Relaxed surfaces of Cs2Mg2S3O12 (P213)

Miller indices refer to the conventional cell with roughly a = 10.2 Å. A slab's termination, or an adsorbate's site, needn't be the most stable one. Unless it was free, the lattice is the bulk crystal's, which may come from another functional.

A (201) slab (40 Cs, 40 Mg, 240 O and 60 S atoms), relaxed in r2SCAN with the first 84 atoms held:
380
Lattice="10.162 0 0 0 22.7229 0 0 0 39.0244" pbc="T T F"
O 0.189 12.015 16.972
O 10.15 14.417 16.999
O 3.092 18.242 17.06
Mg 4.205 20.059 17.201
Mg 9.286 16.298 17.279
O 8.173 18.115 17.42
O 5.27 1.619 17.508
O 5.069 21.939 17.481
O 5.486 7.094 17.595
O 9.281 1.709 17.678
O 6.012 19.144 17.709
Mg 8.662 22.463 17.705
Cs 2.1 1.333 17.831
O 7.645 3.486 17.798
O 5.093 4.722 17.832
O 5.275 14.59 17.831
O 8.029 20.459 17.927
O 3.249 6.302 17.967
Mg 0.876 10.265 17.984
O 7.598 15.186 17.967
Mg 1.5 5.215 18.116
O 7.214 9.443 18.1
O 9.968 3.953 18.193
S 7.408 19.139 18.177
S 5.49 0.374 18.288
S 4.672 6.062 18.273
S 8.9 2.948 18.384
O 2.676 13.665 18.616
O 6.913 0.273 18.664
S 6.343 15.04 18.749
Cs 0.7 19.512 18.689
O 9.231 10.406 19.021
O 1.466 8.683 19.215
O 3.615 20.023 19.204
Cs 8.062 6.272 19.315
Cs 4.381 9.402 19.315
S 7.835 10.035 19.306
O 5.962 16.348 19.316
O 9.973 16.538 19.287
O 2.405 3.879 19.404
O 1.989 11.467 19.353
O 4.676 0.451 19.521
O 9.757 22.272 19.503
O 7.486 18.844 19.621
O 4.892 6.185 19.738
O 0.881 6.375 19.708
O 7.07 11.256 19.671
S 2.754 12.688 19.718
Cs 9.462 13.321 19.71
Cs 2.981 16.451 19.709
O 8.696 2.7 19.821
O 6.547 14.039 19.81
O 4.15 12.317 20.003
Cs 5.781 3.211 20.335
S 1.262 7.683 20.275
O 7.757 9.058 20.408
O 1.832 22.45 20.36
S 3.819 19.775 20.64
S 0.409 22.349 20.736
S 2.327 3.584 20.847
S 9.753 16.661 20.751
O 4.887 18.77 20.831
O 2.133 13.28 20.924
Mg 6.581 17.508 20.908
Mg 5.957 12.458 21.04
O 2.948 2.264 21.097
O 2.517 7.537 21.057
O 8.33 16.421 21.058
O 0.194 8.133 21.194
O 0.012 18.001 21.192
O 2.564 19.237 21.226
Cs 7.181 21.39 21.194
Mg 3.581 0.26 21.319
O 0.931 3.579 21.315
O 4.2 21.013 21.346
O 0.405 15.628 21.429
O 10.15 0.783 21.543
O 0.189 21.104 21.517
O 3.092 4.608 21.605
Mg 4.205 6.425 21.745
Mg 9.286 2.664 21.824
O 8.173 4.481 21.964
O 5.069 8.306 22.025
O 5.27 10.708 22.052
O 6.725 1.625 7.417
Cs 3.095 7.454 7.436
O 8.738 0.248 7.718
S 7.899 1.4 8.202
O 8.775 2.624 8.25
Cs 1.749 2.719 8.337
O 4.307 4.11 8.33
O 9.156 6.147 8.454
O 5.427 6.244 8.519
O 4.76 9.63 8.522
O 4.387 12.02 8.599
Cs 4.106 14.861 8.58
O 7.97 8.259 8.693
O 5.183 19.316 8.808
O 7.53 19.985 8.938
Mg 8.415 4.406 9.007
O 0.193 8.161 8.996
O 7.001 14.035 8.978
S 5.186 4.938 9.139
O 2.568 10.505 9.071
S 9.052 7.439 9.194
S 4.049 10.729 9.186
Mg 8.255 21.803 9.291
O 6.525 4.277 9.359
Cs 7.439 11.127 9.43
O 2.425 17.869 9.43
O 7.586 0.972 9.633
S 6.246 19.728 9.687
O 8.905 15.272 9.811
Mg 1.25 9.419 10.02
O 1.33 13.226 10.147
S 7.547 14.703 10.143
Cs 9.452 18.183 10.085
Cs 2.944 20.966 10.099
O 10.084 21.438 10.136
O 3.391 1.399 10.217
O 5.928 21.063 10.309
O 9.631 4.068 10.53
O 4.61 5.143 10.503
O 2.749 8.123 10.465
O 6.675 15.819 10.548
O 8.862 7.137 10.636
O 4.453 10.725 10.632
O 1.642 16.024 10.749
S 2.54 17.238 10.729
O 0.391 11.05 10.81
O 6.511 18.727 10.754
Cs 5.849 7.851 10.945
Mg 0.172 14.786 11.006
O 3.91 16.768 11.016
O 1.773 4.319 11.151
S 1.105 12.27 11.244
O 7.761 13.738 11.258
S 3.735 1.438 11.625
O 8.268 21.312 11.613
S 9.76 21.487 11.597
S 0.404 4.203 11.675
O 2.079 18.143 11.799
O 4.949 0.597 11.866
S 2.445 8.001 11.906
Mg 5.809 17.059 11.877
Cs 7.056 3.05 12.028
O 0.967 8.267 12.019
O 2.311 11.938 11.994
Mg 6.396 22.007 12.013
O 4.067 2.791 12.121
O 10.121 0.052 12.156
Mg 3.545 4.756 12.161
O 0.183 13.045 12.167
O 0.239 20.363 12.292
O 2.637 0.872 12.443
O 2.807 6.688 12.41
O 0.265 2.995 12.517
O 0.041 5.385 12.479
Mg 4.215 10.999 12.616
Mg 9.276 7.201 12.664
O 3.156 9.053 12.668
O 8.195 9.025 12.755
O 4.999 12.93 12.876
O 9.392 15.391 12.889
O 6.05 10.112 12.997
O 5.271 15.324 13.063
O 7.657 17.088 13.097
O 5.288 5.485 13.246
Mg 8.562 13.35 13.166
O 5.541 20.658 13.16
O 8.094 11.37 13.251
O 4.976 18.323 13.29
O 7.613 6.086 13.372
O 9.964 17.676 13.409
O 3.24 20.033 13.417
Mg 0.915 1.255 13.484
S 7.435 10.063 13.491
Cs 2.315 15.006 13.491
Mg 1.469 18.968 13.532
O 7.253 0.316 13.58
S 8.949 16.632 13.638
S 5.469 14.025 13.734
S 4.621 19.671 13.764
O 2.679 4.526 14.059
S 6.352 5.945 14.15
O 6.899 13.875 14.093
Cs 0.686 10.414 14.174
O 9.228 1.334 14.533
O 3.642 10.984 14.649
O 5.982 7.259 14.722
O 9.999 7.487 14.716
Cs 8.07 19.927 14.717
O 1.439 22.347 14.72
Cs 4.366 0.304 14.834
S 7.838 0.944 14.792
O 1.976 2.372 14.901
O 7.475 9.776 14.942
O 2.338 17.594 14.853
O 9.747 13.196 14.959
O 4.704 14.037 15.008
O 7.04 2.149 15.123
Cs 9.455 4.259 15.149
O 8.826 16.317 15.069
O 0.837 20.036 15.14
S 2.759 3.6 15.195
O 6.561 4.958 15.232
O 4.825 19.735 15.231
Cs 3.034 7.315 15.269
O 4.155 3.221 15.478
S 1.236 21.326 15.749
O 1.83 13.351 15.826
Cs 5.836 16.83 15.769
O 7.747 22.686 15.89
S 3.831 10.699 16.081
S 9.763 7.593 16.181
S 0.403 13.259 16.191
Mg 6.59 8.425 16.289
O 4.905 9.697 16.262
S 2.313 17.246 16.287
O 2.161 4.239 16.39
Mg 5.961 3.389 16.476
O 8.335 7.36 16.473
O 2.947 15.917 16.469
O 2.488 21.14 16.524
O 0.016 8.932 16.641
Cs 7.171 12.27 16.636
O 2.573 10.15 16.652
O 0.172 21.747 16.684
O 4.203 11.921 16.823
Mg 3.591 13.884 16.789
O 0.928 17.21 16.79
O 0.4 6.558 16.871
O 6.009 5.513 22.235
Mg 8.672 8.839 22.236
O 9.284 10.802 22.202
O 5.481 16.165 22.153
O 5.253 0.976 22.34
Cs 2.09 10.453 22.389
O 7.654 12.573 22.373
O 5.097 13.791 22.383
O 7.569 1.583 22.5
Mg 0.88 19.334 22.548
O 8.028 6.806 22.555
O 3.254 15.363 22.552
O 7.242 18.484 22.635
S 7.394 5.477 22.737
Mg 1.509 14.298 22.735
S 5.484 9.464 22.833
O 9.986 13.026 22.762
S 4.682 15.13 22.843
S 8.912 12.024 22.943
O 2.666 0.037 23.135
O 6.911 9.372 23.198
S 6.317 1.397 23.276
Cs 0.755 5.893 23.255
O 9.236 19.502 23.547
O 9.906 2.988 23.794
Cs 8.115 15.408 23.756
O 1.48 17.765 23.793
S 7.84 19.123 23.829
O 5.918 2.687 23.884
Cs 4.375 18.464 23.875
O 1.959 20.574 23.901
O 3.745 6.406 23.955
O 9.785 8.686 24.017
O 4.666 9.527 24.066
O 2.394 12.947 24.082
O 7.057 20.351 24.123
O 7.419 5.128 24.171
S 2.757 21.779 24.233
Cs 9.447 22.419 24.191
O 6.52 0.376 24.305
Cs 2.989 2.796 24.308
O 4.918 15.236 24.308
O 0.901 15.464 24.303
O 8.723 11.739 24.376
O 4.147 21.389 24.491
O 1.818 8.848 24.931
Cs 5.767 12.309 24.85
S 1.271 16.778 24.875
O 7.76 18.197 24.965
S 9.702 3.051 25.26
S 0.388 8.698 25.29
S 3.868 6.091 25.386
O 2.172 22.407 25.444
Mg 6.55 3.755 25.492
Cs 7.396 7.717 25.533
S 2.354 12.66 25.534
Mg 5.996 21.468 25.54
O 8.321 2.69 25.607
O 4.883 5.047 25.615
O 10.057 4.4 25.735
O 2.532 16.637 25.653
O 3.013 11.353 25.773
O 0.207 17.238 25.778
O 0.46 2.065 25.865
O 2.576 5.635 25.927
Mg 3.481 9.373 25.858
O 0.19 7.399 25.961
O 0.969 12.611 26.028
O 4.311 7.332 26.136
O 10.08 9.793 26.149
O 3.114 13.698 26.27
Mg 9.296 11.724 26.408
O 8.237 13.67 26.357
Mg 4.195 15.522 26.361
O 5.122 17.338 26.546
O 5.346 19.728 26.507
O 7.888 16.035 26.615
O 7.718 21.851 26.582
O 5.32 2.359 26.733
O 5.264 9.678 26.857
Mg 8.626 17.967 26.863
O 9.148 19.932 26.904
O 5.04 22.671 26.869
Mg 1.315 0.716 27.011
O 7.392 10.785 27.031
O 6.048 14.456 27.005
Cs 1.975 19.673 26.997
Mg 0.728 5.664 27.147
S 7.526 14.722 27.118
O 7.16 4.58 27.226
O 10.03 22.125 27.158
S 5.485 18.52 27.35
S 4.679 1.236 27.427
O 3.187 1.411 27.411
S 8.816 21.285 27.4
O 2.68 8.985 27.766
S 6.186 10.453 27.781
O 6.854 18.404 27.874
O 8.991 5.955 28.008
Mg 5.253 7.937 28.019
Cs 0.768 14.872 28.079
O 5.472 11.673 28.215
O 1.43 3.996 28.271
S 7.621 5.485 28.295
O 6.723 6.699 28.275
O 9.534 11.998 28.392
O 3.781 15.586 28.388
O 1.594 6.904 28.476
O 9.69 17.58 28.521
O 4.55 18.655 28.494
O 7.83 14.6 28.56
O 0.847 1.66 28.716
O 8.472 21.324 28.808
O 5.003 1.285 28.888
Cs 8.025 1.757 28.926
Cs 4.371 4.539 28.94
S 2.466 8.019 28.881
O 6.411 9.497 28.877
Mg 6.331 13.304 29.005
O 3.824 7.451 29.213
S 1.165 2.995 29.337
O 2.505 21.75 29.391
O 7.506 4.854 29.595
Cs 2.358 11.596 29.594
Mg 3.174 0.92 29.733
O 1.444 18.446 29.666
S 9.13 11.994 29.839
S 3.971 15.284 29.83
S 0.105 17.785 29.885
O 1.92 8.688 30.047
O 7.649 12.218 29.954
O 5.274 14.562 30.028
Mg 3.334 18.317 30.017
O 2.449 2.738 30.086
O 0.103 3.407 30.217
O 2.889 14.464 30.332
Cs 9.187 7.862 30.445
O 9.468 10.703 30.425
O 9.841 13.093 30.503
O 0.346 16.479 30.506
O 4.075 16.576 30.57
O 9.388 18.613 30.694
Cs 6.83 20.004 30.687
O 3.694 20.098 30.775
S 2.818 21.323 30.822
O 3.657 22.475 31.306
Cs 8.176 15.269 31.588
O 1.644 21.098 31.607

A (100) slab (16 Cs, 16 Mg, 96 O and 24 S atoms), relaxed in r2SCAN with the first 96 atoms held:
152
Lattice="10.162 0 0 0 10.162 0 0 0 37.807" pbc="T T F"
S 0.409 7.835 12.544
O 10.15 9.231 12.748
Mg 3.581 8.662 12.782
O 7.486 4.2 13.114
O 7.598 0.189 13.271
Cs 7.181 7.181 13.382
O 5.275 9.757 13.415
S 3.819 5.49 13.609
O 4.2 6.913 13.687
O 9.973 1.989 13.846
O 0.189 7.07 13.799
S 6.343 0.409 14.036
O 5.962 1.832 13.958
O 4.887 4.676 14.23
Cs 2.981 2.1 14.263
O 2.564 5.27 14.374
O 2.676 9.281 14.531
Mg 6.581 3.581 14.863
O 0.012 4.15 14.896
S 9.753 2.754 15.101
O 6.547 10.15 15.432
O 8.33 2.676 15.482
Mg 0.876 5.957 15.487
Cs 9.462 9.462 15.663
O 7.214 5.275 15.958
S 2.754 8.9 15.954
O 0.405 2.133 16.169
O 1.989 7.645 16.174
O 9.231 6.547 16.351
O 4.15 8.696 16.375
O 5.486 2.948 16.557
O 7.07 7.598 16.552
S 7.835 6.343 16.772
O 2.133 9.968 16.768
Cs 4.381 5.781 17.063
O 3.249 2.405 17.244
Mg 5.957 9.286 17.239
O 1.466 5.093 17.294
S 4.672 2.327 17.625
O 5.093 0.931 17.829
Mg 1.5 1.5 17.863
O 7.757 5.962 18.195
O 7.645 9.973 18.352
O 9.968 0.405 18.496
Cs 8.062 2.981 18.463
S 1.262 4.672 18.69
O 0.881 3.249 18.768
O 4.892 3.092 18.88
O 5.27 8.173 18.927
O 9.281 8.33 19.039
S 8.9 9.753 19.117
O 0.194 5.486 19.311
Cs 2.1 8.062 19.344
O 2.517 4.892 19.455
O 2.405 0.881 19.612
Mg 8.662 6.581 19.944
O 5.069 6.012 19.977
S 5.49 7.408 20.182
O 8.696 0.012 20.513
Mg 4.205 4.205 20.568
O 6.913 7.486 20.563
Cs 5.781 0.7 20.744
S 2.327 1.262 21.035
O 8.029 4.887 21.039
O 3.092 2.517 21.255
O 4.676 8.029 21.25
O 6.012 3.615 21.432
O 0.931 1.466 21.456
O 8.173 2.564 21.633
O 9.757 7.214 21.638
O 2.948 0.194 21.849
S 7.408 3.819 21.853
Cs 0.7 4.381 22.144
Mg 9.286 0.876 22.32
O 1.832 7.757 22.325
O 3.615 5.069 22.375
S 0.409 7.835 22.706
Mg 3.581 8.662 22.944
O 10.15 9.231 22.91
O 7.486 4.2 23.276
O 7.598 0.189 23.433
Cs 7.181 7.181 23.544
O 5.275 9.757 23.577
S 3.819 5.49 23.771
O 4.2 6.913 23.849
O 9.973 1.989 24.008
O 0.189 7.07 23.961
O 5.962 1.832 24.12
S 6.343 0.409 24.198
Cs 2.981 2.1 24.425
O 4.887 4.676 24.392
O 2.564 5.27 24.536
O 2.676 9.281 24.693
Mg 6.581 3.581 25.025
O 0.012 4.15 25.058
S 9.753 2.754 25.263
O 7.68 9.921 8.199
Cs 1.973 8.214 8.32
O 10.082 10.15 8.515
O 4.975 7.875 8.681
O 9.016 8.011 8.871
S 8.85 9.533 8.962
O 2.62 0.697 9.496
O 4.466 5.769 9.725
S 5.023 7.147 9.927
Cs 5.747 0.512 10.115
Mg 8.316 6.816 10.198
O 6.425 7.004 10.425
O 8.612 9.829 10.434
S 2.429 1.216 10.831
Mg 4.367 4.107 10.758
O 3.14 2.568 10.921
O 8.149 4.887 10.9
O 4.281 7.859 10.988
O 1.017 1.456 11.202
O 6.156 3.542 11.179
O 8.317 2.569 11.499
O 9.726 7.18 11.509
S 7.527 3.789 11.689
O 3.058 0.335 11.846
Cs 0.745 4.341 11.905
Mg 9.301 0.784 12.017
O 1.807 7.752 12.119
O 3.593 5.058 12.228
O 6.569 10.139 25.579
O 8.355 2.671 25.688
Mg 0.861 5.865 25.79
Cs 9.417 9.422 25.902
O 7.104 5.416 25.961
S 2.635 8.87 26.118
O 0.436 2.099 26.298
O 1.845 7.65 26.308
O 9.145 6.537 26.605
O 4.006 8.623 26.627
O 5.881 2.778 26.819
O 7.022 7.649 26.886
O 2.013 9.968 26.907
S 7.733 6.297 26.976
Mg 5.795 9.188 27.049
O 3.737 1.923 27.382
O 1.55 4.748 27.373
Mg 1.846 1.735 27.609
Cs 4.415 5.593 27.692
S 5.139 2.066 27.88
O 5.696 0.688 28.082
O 7.542 5.778 28.311
S 1.312 4.452 28.845
O 1.146 2.93 28.936
O 5.187 2.794 29.126
O 0.08 5.069 29.292
Cs 8.189 3.133 29.486
O 2.482 4.84 29.608

A (301) slab (32 Cs, 32 Mg, 192 O and 48 S atoms), relaxed in r2SCAN with the first 164 atoms held:
304
Lattice="10.162 0 0 0 32.135 0 0 0 31.9549" pbc="T T F"
S 1.262 0.483 12.432
Cs 0.7 21.61 12.403
Mg 5.957 5.319 12.515
O 0.405 8.512 12.452
O 4.676 25.352 12.709
O 8.696 27.621 12.688
O 3.615 22.188 12.84
O 9.757 24.457 12.819
Mg 0.876 12.355 13.013
O 5.486 9.162 13.076
S 6.343 17.191 13.095
Cs 5.781 28.2 13.125
O 2.517 0.449 13.227
O 7.214 11.559 13.244
O 2.676 15.811 13.158
O 0.194 1.059 13.278
O 9.973 18.75 13.415
O 7.486 21.08 13.42
O 5.962 18.566 13.472
O 5.093 6.847 13.646
O 3.249 8.43 13.556
O 1.832 24.755 13.642
S 2.327 28.641 13.579
O 5.27 3.729 13.764
O 7.645 5.618 13.788
Cs 2.981 18.724 13.846
O 9.281 3.843 13.92
Mg 1.5 7.376 13.858
S 4.672 8.236 13.894
O 9.231 12.642 14.02
S 0.409 24.708 14.029
O 2.948 27.37 14.013
O 0.931 28.702 14.043
O 5.069 1.347 14.077
Cs 2.1 3.492 14.124
O 9.968 6.137 14.113
Mg 4.205 31.581 14.066
Mg 8.662 1.897 14.226
O 1.989 13.74 14.198
O 3.092 29.762 14.184
Cs 9.462 15.625 14.289
O 6.547 16.351 14.287
S 3.819 22.146 14.298
S 8.9 5.169 14.444
S 7.835 12.315 14.354
S 2.754 15 14.387
O 1.466 10.964 14.455
Cs 4.381 11.69 14.452
O 7.07 13.575 14.543
Mg 3.581 25.418 14.516
O 4.887 21.178 14.629
Cs 7.181 23.823 14.617
O 8.173 29.687 14.558
S 5.49 2.607 14.713
O 4.15 14.672 14.722
O 10.15 25.967 14.664
Mg 9.286 27.869 14.675
O 6.012 30.748 14.699
O 8.029 32.08 14.729
S 9.753 19.079 14.848
O 4.2 23.472 14.821
Cs 8.062 8.591 14.896
Mg 6.581 19.939 14.884
O 2.564 21.696 14.954
O 0.189 23.586 14.977
O 6.913 2.56 15.099
O 0.012 20.468 15.095
O 8.33 18.885 15.185
S 7.408 30.809 15.163
O 2.405 6.235 15.321
O 4.892 8.564 15.326
O 0.881 8.749 15.27
O 2.133 15.756 15.497
O 5.275 26.256 15.463
O 7.598 26.865 15.514
S 1.262 10.124 15.646
O 7.757 11.503 15.584
Cs 0.7 31.25 15.616
Mg 5.957 14.959 15.728
O 0.405 18.153 15.665
O 4.676 2.858 15.923
O 8.696 5.126 15.901
O 9.757 1.963 16.032
O 3.615 31.829 16.054
Mg 0.876 21.996 16.227
Cs 5.781 5.705 16.338
O 5.486 18.803 16.29
S 6.343 26.832 16.309
O 2.517 10.09 16.441
O 2.676 25.452 16.371
O 0.194 10.699 16.492
O 7.214 21.199 16.458
O 9.973 28.391 16.629
O 7.486 30.72 16.633
O 5.962 28.206 16.685
S 2.327 6.147 16.792
O 3.249 18.071 16.77
O 1.832 2.26 16.856
O 5.093 16.487 16.86
O 5.27 13.37 16.977
O 7.645 15.259 17.001
O 9.281 13.484 17.134
Mg 1.5 17.016 17.071
S 4.672 17.876 17.107
Cs 2.981 28.364 17.059
S 0.409 2.213 17.242
O 2.948 4.876 17.226
O 9.231 22.283 17.233
O 0.931 6.208 17.256
Mg 4.205 9.086 17.279
O 5.069 10.988 17.291
Cs 2.1 13.133 17.338
O 9.968 15.777 17.326
O 3.092 7.268 17.397
Mg 8.662 11.538 17.439
O 1.989 23.38 17.412
Cs 9.462 25.266 17.503
O 6.547 25.991 17.5
S 3.819 31.787 17.511
S 7.835 21.956 17.568
S 2.754 24.64 17.601
Mg 3.581 2.923 17.729
S 8.9 14.809 17.657
O 1.466 20.605 17.668
Cs 4.381 21.33 17.666
Cs 7.181 1.328 17.831
O 8.173 7.193 17.771
O 7.07 23.216 17.756
O 4.887 30.819 17.842
O 10.15 3.473 17.878
Mg 9.286 5.374 17.889
O 6.012 8.253 17.912
O 8.029 9.585 17.942
S 5.49 12.248 17.926
O 4.15 24.313 17.935
O 4.2 0.977 18.035
Cs 8.062 18.231 18.109
S 9.753 28.719 18.061
Mg 6.581 29.58 18.097
O 0.189 1.091 18.191
O 2.564 31.337 18.167
O 6.913 12.2 18.313
O 0.012 30.108 18.309
S 7.408 8.314 18.376
O 8.33 28.525 18.398
O 2.405 15.875 18.535
O 4.892 18.205 18.54
O 0.881 18.389 18.483
O 5.275 3.761 18.677
O 7.598 4.371 18.728
O 2.133 25.396 18.711
Cs 0.7 8.756 18.83
O 7.757 21.144 18.797
S 1.262 19.764 18.86
Mg 5.957 24.6 18.942
O 0.405 27.793 18.879
O 4.676 12.498 19.136
O 8.696 14.767 19.115
O 9.757 11.603 19.246
O 3.615 9.334 19.267
Mg 0.876 31.636 19.44
S 6.343 4.337 19.522
O 5.486 28.443 19.503
Cs 5.781 15.346 19.552
Cs 5.877 27.852 8.427
Cs 5.259 4.702 8.48
O 7.255 7.381 8.919
O 2.381 18.962 8.862
Cs 0.762 12.068 8.958
O 4.875 7.352 9.276
O 3.618 12.292 9.576
O 9.794 14.726 9.582
O 5.061 31.47 9.664
O 7.04 2.089 9.84
O 2.408 5.924 9.898
S 6.181 7.667 9.871
O 8.978 3.521 10.1
O 6.169 9.115 10.25
O 10.128 9.257 10.191
O 2.848 30.724 10.207
S 2.389 19.004 10.293
O 1.838 15.263 10.405
O 4.781 26.001 10.375
Cs 9.421 6.39 10.519
O 4.717 29.215 10.506
Cs 3.034 9.106 10.565
O 7.664 28.165 10.587
S 4.315 30.615 10.581
O 9.152 26.264 10.716
S 7.756 2.934 10.76
S 0.419 15.091 10.759
O 3.072 20.271 10.798
O 10.031 28.5 10.823
O 3.125 17.862 10.909
O 1.008 19.036 10.88
O 4.617 23.663 10.886
Cs 4.38 1.805 11.04
S 3.941 12.573 10.969
Mg 1.346 29.746 10.972
O 6.382 6.837 11.106
Mg 4.393 21.722 11.138
O 1.406 1.358 11.243
O 6.89 4.033 11.24
S 2.557 5.305 11.202
O 4.286 14.015 11.169
S 8.872 27.654 11.21
O 1.662 4.082 11.252
Cs 7.234 14.243 11.255
S 5.125 24.989 11.346
Mg 0.152 2.854 11.371
O 5.149 11.775 11.38
Mg 3.49 15.923 11.368
O 10.037 16.343 11.36
O 8.374 20.055 11.393
O 6.181 21.026 11.362
Mg 8.457 24.566 11.405
O 3.949 4.855 11.453
O 8.134 22.451 11.543
O 6.614 24.865 11.466
S 9.874 9.527 11.61
Mg 9.38 18.243 11.614
Mg 6.548 10.238 11.816
O 0.281 14.001 11.779
O 8.35 2.194 11.933
O 8.426 9.449 11.912
O 0.195 10.9 11.885
O 2.808 12.195 11.852
S 7.534 21.142 11.931
O 4.489 31.113 11.992
O 2.418 28.684 12.124
O 0.812 31.283 12.053
O 5.304 16.589 12.232
O 2.114 6.19 12.294
O 7.619 17.231 12.325
O 2.538 19.724 19.63
O 0.223 20.367 19.723
O 7.195 30.766 19.661
O 7.499 8.271 19.831
O 5.893 5.672 19.902
O 3.269 2.626 20.022
O 9.57 5.842 19.963
S 2.453 15.813 20.024
O 3.345 27.506 20.043
O 7.889 24.76 20.103
O 5.276 26.055 20.07
Mg 1.467 26.718 20.139
O 5.362 22.954 20.175
Mg 4.3 18.712 20.341
S 4.793 27.428 20.345
O 3.053 14.504 20.412
O 1.533 12.09 20.489
O 9.03 32.1 20.502
Mg 5.233 1.967 20.583
S 0.044 11.966 20.609
Mg 3.376 12.389 20.55
O 1.1 15.929 20.592
O 3.293 16.9 20.562
O 4.956 20.612 20.594
Mg 8.571 21.032 20.587
O 0.068 25.18 20.575
O 6.743 0.738 20.702
O 1.809 0.787 20.715
O 6.487 3.462 20.712
S 3.791 9.301 20.745
Cs 2.153 22.712 20.7
Mg 9.474 15.234 20.817
O 9.367 22.941 20.786
O 1.301 30.118 20.849
S 7.638 31.65 20.753
Cs 9.461 3.015 20.915
Mg 6.427 7.21 20.983
O 8.206 19.093 21.046
S 9.022 24.383 20.986
O 4.95 8.456 21.132
O 9.698 13.292 21.069
O 6.089 17.919 21.075
S 2.675 1.887 21.195
O 4.071 10.692 21.238
O 8.153 16.684 21.157
S 5.5 21.864 21.195
S 9.396 6.34 21.374
O 9.798 7.74 21.449
O 2.583 8.79 21.368
Cs 8.115 27.849 21.39
Cs 4.34 30.565 21.436
O 9.862 10.955 21.58
O 6.919 21.693 21.55
O 7.929 6.231 21.748
S 7.47 17.951 21.662
O 1.088 27.841 21.705
O 5.047 27.698 21.764
O 3.897 1.299 21.855
O 1.959 2.731 22.115
S 1.1 29.288 22.084
O 7.489 31.032 22.057
O 10.142 5.485 22.291
O 4.713 22.229 22.373
O 8.698 24.664 22.379
O 9.956 29.603 22.679
Cs 5.843 24.888 22.997
O 2.174 29.574 23.035
O 7.462 17.993 23.093
Cs 0.178 0.119 23.475
Cs 0.796 9.104 23.528
